Relaxed structures from a DFT study of Fe on Al's site at the threading screw (c-type) dislocation in AlN (P63mc)

They can include metastable forms and reference structures, such as a clean host or a free molecule. Learned potentials proposed many of the starting structures, and made any amorphous part.

The defect in the dipole's cell (Al335FeN336, net moment 5 μB), relaxed in r2SCAN:
672
Lattice="17.0646 -18.8737 2.4891 20.2065 18.8737 -2.4891 0 0 9.9566" pbc="T T T"
N 26.643 11.683 -1.421
N 17.376 11.673 -1.333
N 15.841 14.329 -1.322
N 20.458 11.693 -1.208
N 23.552 11.694 -1.238
N 18.908 14.406 -1.106
N 22.005 14.404 -1.054
Al 14.23 9.888 -1.022
Al 26.671 9.881 -0.876
Al 15.802 7.222 -0.823
Al 17.352 9.883 -0.766
Al 15.796 12.541 -0.827
N 20.449 17.11 -0.804
Al 25.117 7.19 -0.746
Al 20.453 9.888 -0.655
Al 23.561 9.888 -0.692
Al 25.118 12.579 -0.679
Al 17.349 4.504 -0.553
Al 18.901 7.19 -0.646
Al 22.009 7.189 -0.619
Al 18.898 12.585 -0.627
Al 22.007 12.585 -0.578
Al 20.455 4.497 -0.46
Al 23.574 4.492 -0.513
Al 17.336 15.274 -0.524
Al 20.45 15.278 -0.397
Al 18.904 1.809 -0.224
Al 22.016 1.806 -0.209
N 4.914 4.507 -0.112
N 31.197 1.862 -0.031
Al 23.523 -0.885 0.132
Al 1.799 0.886 0.081
Al 4.896 0.884 0.084
Al 35.957 0.884 0.123
N 7.98 4.615 0.094
Al 14.12 -0.921 0.201
Al 7.938 0.928 0.247
Al 32.766 0.928 0.239
N 9.333 2.075 0.171
N 32.838 4.523 0.199
Al 26.566 -0.921 0.316
N 9.598 7.206 0.402
Al 15.77 -3.578 0.496
Al 25.077 -3.598 0.539
Al 6.453 3.596 0.477
N 11.156 9.892 0.546
N 11.067 -4.498 0.599
N 11.159 4.504 0.588
N 29.784 -4.501 0.673
Al 29.685 -1.486 0.732
Al 11.063 1.5 0.672
N 29.72 4.513 0.662
Al 12.667 -3.526 0.824
Al 7.979 6.349 0.806
N 12.71 7.204 0.76
Al 26.6 -6.346 0.899
Al 31.317 3.532 0.877
Al 9.448 3.772 0.88
N 28.189 7.192 0.876
N 14.258 9.901 0.879
Al 28.072 -3.765 0.96
N 12.873 1.961 1.039
N 26.633 9.878 1.023
N 7.977 -4.485 1.053
N 31.496 -1.95 1.095
N 26.618 4.487 1.117
N 14.282 4.554 1.098
N 15.817 7.211 1.078
N 25.083 7.187 1.15
N 17.361 9.901 1.133
N 15.804 12.604 1.068
Al 11.132 -6.282 1.176
N 9.56 -1.736 1.219
Al 11.118 6.304 1.167
N 20.451 9.895 1.246
N 23.541 9.896 1.208
N 25.09 12.596 1.224
Al 9.573 -8.988 1.315
Al 29.739 -6.297 1.272
N 4.9 -4.475 1.342
N 28.213 1.755 1.254
N 17.347 4.474 1.347
Al 29.787 6.288 1.273
N 18.902 7.183 1.255
N 21.996 7.183 1.283
Al 12.673 8.998 1.319
N 18.904 12.609 1.272
N 21.996 12.603 1.322
N 20.445 4.472 1.441
N 23.546 4.472 1.391
N 17.347 15.316 1.368
Al 8.016 -6.299 1.548
Al 9.564 -3.617 1.508
N 6.427 -1.774 1.524
Al 28.222 8.982 1.463
Al 14.22 11.691 1.474
N 20.447 15.305 1.502
Al 31.327 -3.669 1.627
N 34.401 -1.743 1.621
N 15.77 1.749 1.583
N 25.075 1.767 1.594
Al 28.222 3.633 1.559
Al 12.704 3.681 1.559
Al 14.237 6.344 1.576
Al 26.663 6.296 1.637
Al 15.787 9.007 1.621
N 3.347 -1.769 1.663
N 18.881 1.769 1.677
N 21.986 1.769 1.692
Al 25.105 8.983 1.716
Al 17.337 11.692 1.745
Al 26.652 11.652 1.662
Al 15.761 14.393 1.731
Al 17.335 6.297 1.815
Al 18.893 8.99 1.799
Al 22.001 8.988 1.834
Al 23.553 11.684 1.839
Al 6.467 -3.609 1.912
Al 15.773 3.607 1.917
Al 20.446 6.292 1.915
Al 23.556 6.292 1.864
Al 20.444 11.688 1.868
N 17.304 -0.929 1.996
N 20.426 -0.924 1.992
N 23.529 -0.932 2.036
N 1.795 0.926 1.982
N 4.899 0.931 1.99
N 35.948 0.934 2.018
Al 25.114 3.606 1.97
Al 18.88 14.386 1.969
Al 21.998 14.38 2.022
Al 3.356 -3.6 2.07
N 14.096 -0.975 2.121
N 7.944 0.941 2.111
Al 18.885 3.601 2.08
Al 21.997 3.6 2.099
Al 7.881 -0.886 2.22
N 26.576 -0.936 2.183
Al 32.771 -0.937 2.234
Al 10.67 -0.718 2.2
Al 29.299 0.735 2.249
Al 14.137 0.947 2.189
N 32.75 0.982 2.16
N 18.868 -14.375 2.324
N 18.873 -3.61 2.265
N 21.986 -3.613 2.289
Al 4.891 -0.91 2.331
Al 17.316 0.91 2.341
Al 26.525 0.888 2.321
Al 20.434 17.072 2.266
N 15.747 -14.37 2.413
N 20.43 -6.295 2.443
N 15.754 -3.616 2.391
N 25.098 -3.623 2.442
Al 1.796 -0.908 2.369
Al 35.952 -0.905 2.364
Al 20.43 0.91 2.378
Al 23.525 0.908 2.378
N 10.972 0.999 2.432
N 6.472 3.622 2.383
N 17.317 -11.685 2.508
N 20.427 -11.679 2.481
N 18.875 -8.988 2.519
N 17.32 -6.297 2.493
N 23.544 -6.304 2.543
N 29.592 -0.986 2.493
N 23.523 -11.647 2.604
N 15.769 -8.997 2.629
N 21.981 -8.979 2.555
N 14.205 -11.668 2.685
N 25.1 -8.996 2.738
N 14.209 -6.335 2.69
N 12.638 -3.679 2.729
Al 15.743 -1.766 2.731
Al 18.87 -1.781 2.672
Al 21.976 -1.784 2.696
Al 3.35 1.782 2.668
N 9.552 3.697 2.74
N 8.025 6.327 2.706
Al 20.42 -15.295 2.849
N 26.646 -6.324 2.798
N 28.176 -3.691 2.82
Al 25.06 -1.788 2.831
Al 6.432 1.786 2.77
Al 34.393 1.773 2.767
N 31.295 3.687 2.782
Al 17.317 -15.293 2.865
N 12.644 -8.986 2.881
Al 20.428 -4.478 2.92
Al 14.212 -15.29 3.028
Al 18.876 -12.596 3.027
N 11.08 -11.669 2.986
Al 17.329 -4.477 2.97
Al 23.529 -4.486 3.011
Al 9.491 1.851 3.043
Al 4.906 4.485 2.963
Al 15.775 -12.593 3.127
Al 21.97 -12.587 3.077
Al 17.334 -9.897 3.141
Al 20.427 -9.887 3.107
Al 18.881 -7.184 3.072
Al 21.975 -7.179 3.103
N 11.084 -6.299 3.078
Al 28.124 -1.844 3.122
N 11.16 6.279 3.068
Al 23.514 -9.871 3.225
N 9.534 -8.986 3.213
Al 15.792 -7.201 3.193
N 29.778 -6.275 3.173
Al 14.243 -4.535 3.176
Al 7.976 4.523 3.225
Al 32.897 4.542 3.236
N 29.75 6.318 3.174
N 12.71 8.975 3.219
Al 14.232 -9.885 3.32
Al 25.069 -7.199 3.286
Al 26.6 -4.52 3.303
Al 12.726 -1.956 3.316
Al 12.674 -12.576 3.368
N 7.955 -6.328 3.449
N 9.422 -3.723 3.378
Al 31.397 1.959 3.35
N 28.099 3.799 3.41
N 28.192 8.993 3.363
N 14.264 11.678 3.371
Al 26.633 -9.877 3.476
Al 12.68 -7.197 3.475
N 31.295 -3.517 3.526
N 12.672 3.525 3.456
N 14.251 6.274 3.47
N 26.605 6.335 3.538
Al 9.566 7.193 3.473
N 15.809 8.979 3.519
Al 11.125 -9.89 3.617
Al 28.185 -7.186 3.588
N 25.08 8.997 3.617
Al 11.124 9.89 3.626
N 17.365 11.684 3.641
N 26.634 11.672 3.563
N 15.829 14.391 3.615
Al 11.1 -4.51 3.664
Al 11.075 4.498 3.685
Al 29.768 4.526 3.732
N 17.35 6.27 3.714
N 18.905 8.978 3.699
N 21.997 8.984 3.735
N 23.547 11.7 3.74
Al 9.566 -7.206 3.834
Al 29.7 -4.49 3.769
N 6.425 -3.576 3.821
N 10.962 -1.373 3.797
N 29.643 1.366 3.843
N 15.788 3.564 3.808
N 20.446 6.274 3.815
N 23.536 6.276 3.766
Al 12.664 7.192 3.85
N 20.455 11.693 3.769
N 25.08 3.565 3.882
Al 28.219 7.203 3.942
N 18.907 14.401 3.872
N 22.007 14.406 3.924
N 3.336 -3.571 3.97
N 18.888 3.574 3.978
N 21.984 3.572 3.998
Al 14.227 9.887 3.958
N 7.901 -0.868 4.067
N 14.128 0.867 4.104
Al 26.662 9.877 4.105
Al 15.788 12.578 4.128
Al 7.965 -4.593 4.168
Al 9.285 -2.054 4.203
N 4.877 -0.876 4.23
N 32.761 -0.856 4.151
N 26.482 0.768 4.202
N 17.309 0.877 4.233
Fe 27.865 2.054 4.228
Al 14.2 4.489 4.152
Al 26.62 4.59 4.236
Al 15.777 7.193 4.154
Al 25.091 7.219 4.234
Al 17.339 9.885 4.207
N 20.465 17.108 4.168
Al 31.105 -1.758 4.323
N 1.787 -0.878 4.267
N 35.942 -0.871 4.257
N 20.422 0.879 4.277
N 23.503 0.872 4.277
Al 12.464 1.768 4.262
Al 18.886 7.189 4.33
Al 20.446 9.888 4.323
Al 23.551 9.898 4.287
Al 25.116 12.583 4.3
Al 4.898 -4.502 4.42
Al 17.316 4.495 4.422
Al 21.996 7.193 4.36
Al 18.895 12.582 4.35
Al 22.004 12.587 4.401
Al 20.435 4.498 4.517
Al 23.544 4.499 4.466
Al 17.343 15.27 4.453
N 15.808 -1.822 4.627
N 18.895 -1.81 4.571
N 22.007 -1.814 4.597
Al 34.345 -1.795 4.643
N 3.377 1.809 4.569
Al 15.71 1.804 4.602
Al 20.454 15.277 4.578
N 20.426 -15.262 4.75
Al 3.341 -1.807 4.746
Al 6.428 -1.808 4.66
N 25.134 -1.836 4.734
N 6.516 1.808 4.672
Al 18.861 1.808 4.746
Al 25.045 1.8 4.736
N 34.447 1.831 4.664
N 17.313 -15.259 4.765
N 20.444 -4.499 4.821
Al 21.969 1.807 4.775
N 14.197 -15.251 4.924
N 18.878 -12.577 4.928
N 17.334 -4.505 4.869
N 23.563 -4.509 4.914
N 9.697 1.856 4.9
N 4.938 4.498 4.866
N 15.764 -12.571 5.026
N 21.987 -12.57 4.978
N 17.331 -9.894 5.041
N 20.437 -9.884 5.008
N 18.886 -7.194 4.973
N 21.996 -7.189 5.004
N 28.329 -1.86 4.984
N 23.544 -9.876 5.124
N 15.79 -7.223 5.091
N 14.268 -4.61 5.072
N 12.913 -2.071 5.149
Al 17.35 -0.881 5.068
Al 20.445 -0.884 5.069
Al 23.558 -0.889 5.12
Al 1.817 0.886 5.059
Al 4.932 0.881 5.074
Al 35.992 0.888 5.091
N 8.058 4.514 5.115
N 32.913 4.626 5.134
Al 17.309 -17.089 5.169
N 14.213 -9.871 5.219
N 25.111 -7.204 5.183
N 26.686 -4.522 5.195
Al 14.308 -0.925 5.227
Al 8.127 0.922 5.176
N 31.56 2.09 5.193
N 12.657 -12.529 5.259
Al 18.892 -3.578 5.344
Al 26.738 -0.955 5.257
Al 32.949 0.934 5.274
Al 18.874 -14.394 5.402
N 26.669 -9.888 5.375
N 12.651 -7.199 5.377
Al 21.995 -3.582 5.366
N 9.611 7.193 5.371
Al 15.773 -14.392 5.492
N 11.095 -9.878 5.518
N 28.237 -7.202 5.486
Al 20.436 -6.277 5.522
Al 15.795 -3.593 5.458
Al 25.096 -3.594 5.537
Al 6.478 3.579 5.472
N 11.158 9.881 5.525
Al 17.334 -11.695 5.586
Al 20.427 -11.688 5.56
Al 18.885 -8.985 5.596
Al 21.977 -8.977 5.636
Al 17.343 -6.284 5.567
Al 23.537 -6.284 5.625
N 11.088 -4.498 5.564
Al 11.182 -1.498 5.649
N 11.18 4.5 5.579
N 29.732 4.5 5.64
Al 23.514 -11.671 5.692
Al 15.799 -8.999 5.709
N 9.538 -7.196 5.734
N 29.809 -4.503 5.663
Al 29.82 1.524 5.673
N 12.706 7.19 5.747
Al 14.239 -11.669 5.757
Al 25.082 -8.989 5.817
Al 14.27 -6.344 5.783
Al 9.58 3.527 5.802
Al 8.019 6.293 5.777
N 28.188 7.208 5.845
Al 26.641 -6.297 5.87
Al 12.8 -3.768 5.858
Al 28.207 -3.534 5.883
Al 31.451 3.777 5.921
N 14.261 9.881 5.857
Al 12.682 -8.988 5.959
N 9.373 -1.958 6.015
N 14.269 4.486 6.034
N 26.644 9.901 6.005
N 15.842 12.547 6.029
Al 11.133 -11.669 6.073
Al 11.13 -6.298 6.141
N 7.964 -4.549 6.073
N 27.978 1.934 6.107
N 26.608 4.552 6.142
N 15.812 7.188 6.05
N 25.079 7.211 6.135
N 17.369 9.876 6.106
N 12.685 1.737 6.2
Al 11.115 6.283 6.157
Al 29.78 6.303 6.24
N 18.905 7.177 6.231
N 20.455 9.892 6.224
N 23.544 9.905 6.187
N 25.103 12.608 6.199
Al 9.575 -8.989 6.29
Al 29.738 -6.283 6.262
N 4.898 -4.469 6.32
N 31.319 -1.73 6.261
N 17.347 4.476 6.325
N 21.997 7.184 6.261
Al 12.675 8.985 6.297
N 18.916 12.597 6.252
N 22.005 12.605 6.301
N 20.448 4.472 6.419
N 23.545 4.472 6.367
Al 28.229 8.996 6.44
Al 14.237 11.67 6.441
N 17.378 15.3 6.362
Al 9.542 -3.678 6.535
N 34.448 -1.77 6.547
N 15.818 1.776 6.506
Al 12.682 3.618 6.489
Al 14.231 6.299 6.53
N 20.468 15.304 6.478
Al 8.01 -6.339 6.55
Al 31.307 -3.613 6.56
N 3.364 -1.765 6.647
N 6.476 -1.745 6.556
N 25.096 1.748 6.625
N 18.896 1.771 6.648
Al 28.182 3.68 6.595
Al 26.659 6.342 6.635
Al 15.788 8.988 6.594
Al 26.676 11.687 6.64
N 21.997 1.767 6.677
Al 25.109 9.004 6.699
Al 17.359 11.657 6.723
Al 15.839 14.289 6.729
Al 17.337 6.295 6.793
Al 23.558 6.295 6.842
Al 18.9 8.98 6.777
Al 22.006 8.989 6.812
Al 20.457 11.683 6.847
Al 23.565 11.692 6.817
Al 6.473 -3.603 6.891
Al 15.78 3.61 6.894
Al 20.449 6.29 6.894
Al 18.91 14.375 6.95
N 17.348 -0.929 6.974
N 20.451 -0.924 6.971
N 23.57 -0.934 7.016
N 1.82 0.927 6.96
N 4.942 0.932 6.969
N 35.987 0.935 6.996
Al 25.113 3.605 6.954
Al 22.016 14.381 7.001
N 17.328 -17.059 7.068
Al 3.36 -3.597 7.052
N 14.302 -0.94 7.092
N 32.941 0.946 7.137
N 8.15 0.978 7.096
Al 18.891 3.602 7.055
Al 22.002 3.599 7.08
N 18.888 -3.611 7.245
N 26.766 -0.995 7.171
Al 8.108 -0.944 7.164
Al 32.99 -0.882 7.246
Al 30.182 -0.709 7.215
Al 11.577 0.718 7.181
Al 14.366 0.887 7.202
Al 26.709 0.918 7.237
N 18.882 -14.375 7.303
N 22.001 -3.615 7.266
Al 1.814 -0.907 7.347
Al 4.928 -0.908 7.313
Al 35.988 -0.906 7.338
Al 17.354 0.912 7.315
Al 20.473 17.069 7.251
N 15.771 -14.361 7.391
N 20.439 -6.298 7.422
N 15.777 -3.619 7.364
N 25.116 -3.627 7.432
N 11.273 -0.999 7.412
Al 20.446 0.909 7.358
Al 23.553 0.906 7.364
N 29.906 1.02 7.433
N 6.493 3.618 7.367
N 17.328 -11.681 7.487
N 20.438 -11.683 7.461
N 18.882 -8.989 7.497
N 21.991 -8.988 7.535
N 17.33 -6.299 7.469
N 23.552 -6.305 7.525
N 23.548 -11.678 7.588
N 15.779 -8.986 7.609
Al 3.376 1.783 7.643
N 14.228 -11.636 7.657
N 25.105 -9.005 7.714
N 14.226 -6.322 7.683
N 12.695 -3.694 7.718
Al 18.896 -1.781 7.654
Al 22.001 -1.785 7.671
Al 6.504 1.768 7.706
N 9.609 3.68 7.707
N 8.037 6.336 7.669
Al 17.332 -15.292 7.845
Al 20.436 -15.296 7.827
N 26.661 -6.342 7.761
N 28.233 -3.684 7.787
Al 15.814 -1.784 7.752
Al 25.122 -1.78 7.771
Al 34.456 1.791 7.788
N 31.345 3.705 7.778
N 12.649 -8.976 7.86
Al 17.342 -4.483 7.945
Al 20.439 -4.48 7.899
Al 4.918 4.478 7.945
Al 14.234 -15.272 7.99
Al 18.884 -12.596 8.006
N 11.092 -11.658 7.977
N 11.089 -6.274 8.043
Al 23.539 -4.486 7.995
Al 12.756 -1.849 8.023
Al 15.786 -12.583 8.102
Al 21.982 -12.597 8.059
Al 17.34 -9.893 8.121
Al 20.433 -9.891 8.086
Al 18.888 -7.185 8.051
Al 21.982 -7.184 8.081
Al 31.393 1.857 8.069
N 11.163 6.3 8.059
N 29.741 6.287 8.138
Al 23.526 -9.89 8.201
N 9.539 -8.967 8.191
Al 15.803 -7.195 8.18
N 29.782 -6.303 8.163
Al 14.272 -4.519 8.204
Al 26.628 -4.54 8.233
Al 8.004 4.536 8.154
N 12.713 8.985 8.196
Al 14.243 -9.865 8.301
Al 25.077 -7.206 8.255
Al 9.521 1.958 8.294
Al 32.921 4.527 8.266
N 28.196 8.981 8.341
N 14.267 11.674 8.342
Al 12.715 -12.52 8.357
Al 12.684 -7.186 8.448
N 7.996 -6.27 8.445
N 31.441 -3.715 8.431
N 9.575 -3.522 8.432
Al 28.142 -1.959 8.364
N 12.825 3.724 8.359
N 14.292 6.329 8.431
Al 26.636 -9.891 8.452
N 28.222 3.53 8.492
N 26.649 6.278 8.53
Al 9.567 7.196 8.456
N 15.821 8.995 8.495
Al 11.127 -9.875 8.599
Al 28.188 -7.198 8.571
Al 11.146 4.511 8.645
N 25.095 8.982 8.597
Al 11.122 9.884 8.604
Al 11.172 -4.494 8.662
Al 29.77 -4.511 8.73
Al 29.821 4.501 8.729
N 17.364 6.279 8.695
N 23.55 6.269 8.741
N 18.915 8.976 8.679
N 22.004 8.981 8.713
Al 9.584 -7.186 8.824
N 6.458 -3.56 8.782
N 29.902 -1.344 8.829
N 11.285 1.374 8.777
N 15.821 3.577 8.804
N 25.104 3.562 8.844
N 20.458 6.272 8.794
Al 12.68 7.206 8.816
Al 28.234 7.19 8.935
N 3.358 -3.57 8.951
N 14.346 0.869 9.049
N 18.911 3.574 8.955
N 22.007 3.572 8.978
Al 8.046 -4.485 9.127
N 8.117 -0.864 9.079
N 32.972 -0.863 9.095
N 26.747 0.859 9.143
Al 31.579 -2.038 9.237
Al 9.781 -1.765 9.237
N 1.818 -0.878 9.245
N 4.934 -0.875 9.206
N 35.998 -0.874 9.237
N 17.369 0.878 9.215
Al 12.962 2.055 9.184
Al 26.689 4.49 9.194
Al 14.281 4.594 9.151
N 20.458 0.88 9.256
N 23.573 0.875 9.257
Al 28.407 1.772 9.283
Al 4.93 -4.491 9.396
N 3.35 1.812 9.542
Al 6.535 -1.801 9.576
N 18.869 -1.808 9.554
N 21.982 -1.813 9.57
N 6.439 1.825 9.602
Al 15.818 1.81 9.643
Al 25.172 1.8 9.641
N 17.325 -15.258 9.745
N 20.438 -15.261 9.727
Al 3.381 -1.804 9.717
N 15.732 -1.807 9.654
N 25.07 -1.827 9.665
Al 34.448 -1.804 9.68
N 34.374 1.815 9.688
N 17.309 -4.496 9.848
N 20.43 -4.498 9.799
N 14.215 -15.247 9.895
N 18.879 -12.575 9.906
N 23.541 -4.511 9.893
N 12.55 -1.855 9.88
N 15.767 -12.565 10.003
N 21.99 -12.577 9.958
N 17.323 -9.884 10.021
N 20.432 -9.884 9.986
N 18.875 -7.189 9.952
N 21.985 -7.191 9.981
Al 20.428 -0.884 10.048
N 23.537 -9.883 10.098
N 15.765 -7.194 10.077
N 26.608 -4.616 10.129
N 14.19 -4.512 10.094
Al 17.314 -0.879 10.057
Al 17.333 -17.088 10.15
N 14.21 -9.867 10.2
N 25.086 -7.231 10.155
N 27.961 -2.072 10.196
N 12.668 -12.541 10.255
N 12.636 -7.191 10.346
Al 18.876 -3.577 10.322
Al 21.979 -3.581 10.345
Al 18.882 -14.393 10.38
N 26.666 -9.889 10.354
Al 15.783 -14.385 10.467
Al 20.429 -11.689 10.538
N 11.092 -9.881 10.496
N 28.222 -7.207 10.474
Al 20.428 -6.276 10.5
Al 17.334 -11.689 10.565
Al 18.881 -8.982 10.575
Al 21.974 -8.979 10.611
Al 17.331 -6.276 10.55
Al 23.526 -6.289 10.599
Al 14.244 -11.666 10.745
Al 23.518 -11.675 10.661
Al 15.788 -8.982 10.689
N 9.541 -7.19 10.721
Al 25.07 -9.003 10.794
Al 14.229 -6.291 10.755
Al 12.678 -8.981 10.938
Al 11.128 -11.678 11.045
N 17.302 -17.061 12.051
